Relaxed point defects in ThBe4N4 (I41/amd)

Each is one defect in a periodic cell, named by the atoms that it adds and removes. Nearby atoms may have rearranged, and its site needn't be the most stable one. Unless it was free, the lattice is the bulk crystal's, which may come from another functional.

One N vacancy (Be40N39Th10), relaxed in r2SCAN:
89
Lattice="8.2862 -4.1431 0 -4.1431 -8.2862 0 -10.3577 -18.6439 -10.0574" pbc="T T T"
Th -10.346 -26.929 -10.052
N -4.144 -26.928 -8.452
N -8.291 -22.786 -8.454
N -4.135 -22.782 -8.465
N -10.361 -20.725 -8.458
N -2.071 -20.701 -8.455
N -8.297 -18.648 -8.462
N -4.14 -18.642 -8.453
N -10.367 -24.866 -8.425
N -6.209 -24.849 -8.43
N -6.216 -20.714 -8.417
Be -3.147 -23.853 -7.621
Be -3.149 -21.711 -7.628
Be -9.284 -19.715 -7.621
Be -9.284 -17.573 -7.627
Be -7.285 -23.818 -7.535
Be -5.146 -23.811 -7.528
Be -11.426 -21.76 -7.536
Be -9.295 -21.763 -7.537
Be -5.149 -21.752 -7.523
Be -7.286 -21.746 -7.536
Be -7.283 -19.678 -7.519
Be -5.144 -19.683 -7.534
Be -3.135 -19.666 -7.54
Be -1.006 -19.668 -7.538
Be -7.285 -17.617 -7.527
Be -5.147 -17.61 -7.536
Be -3.136 -17.598 -7.531
Be -1.002 -17.594 -7.536
Be -7.287 -15.548 -7.535
Be -5.153 -15.544 -7.532
N -6.218 -22.78 -6.623
N -8.325 -20.697 -6.611
N -4.106 -20.733 -6.613
N -6.213 -18.649 -6.622
N -2.064 -18.635 -6.626
N -8.323 -16.598 -6.614
N -4.144 -16.571 -6.607
N 0.033 -16.544 -6.614
N -6.224 -14.505 -6.626
Th -2.069 -20.574 -5
Th -6.201 -16.629 -5.019
Th -2.08 -16.524 -5.016
Th -6.217 -12.573 -4.994
Th -2.071 -12.433 -5.01
N 2.071 -14.503 -3.482
N -0.001 -16.586 -3.412
N -6.21 -14.496 -3.437
N -2.069 -14.503 -3.436
N -4.137 -12.446 -3.413
N -0.004 -12.417 -3.413
N -2.07 -10.358 -3.438
N 2.069 -10.361 -3.437
N -4.141 -8.275 -3.419
N 0.001 -8.288 -3.411
Be -1.032 -15.507 -2.51
Be 1.039 -15.503 -2.539
Be -5.172 -13.498 -2.492
Be -3.104 -13.501 -2.505
Be -1.031 -13.496 -2.51
Be 1.038 -13.499 -2.537
Be 3.105 -13.502 -2.546
Be -5.178 -11.361 -2.538
Be -3.108 -11.365 -2.509
Be -1.035 -11.36 -2.507
Be 1.032 -11.364 -2.49
Be 3.11 -11.363 -2.499
Be -3.11 -9.355 -2.517
Be -1.036 -9.353 -2.499
Be 1.034 -9.352 -2.509
Be 3.11 -9.353 -2.51
Be 5.177 -9.353 -2.488
Be -3.107 -7.219 -2.521
Be -1.034 -7.224 -2.509
Be 1.037 -7.221 -2.502
N -2.069 -12.431 -1.607
N 2.074 -12.435 -1.622
N -4.148 -10.358 -1.601
N 0 -10.357 -1.577
N 4.144 -10.361 -1.583
N -2.075 -8.286 -1.615
N 2.074 -8.287 -1.609
N 0.002 -6.219 -1.578
N 4.149 -6.216 -1.595
N -2.069 -4.139 -1.617
Th -4.145 -8.292 -0.035
Th 4.143 -8.26 -0.006
Th -0.005 -4.15 -0.004
Th 4.127 -4.145 -0.001
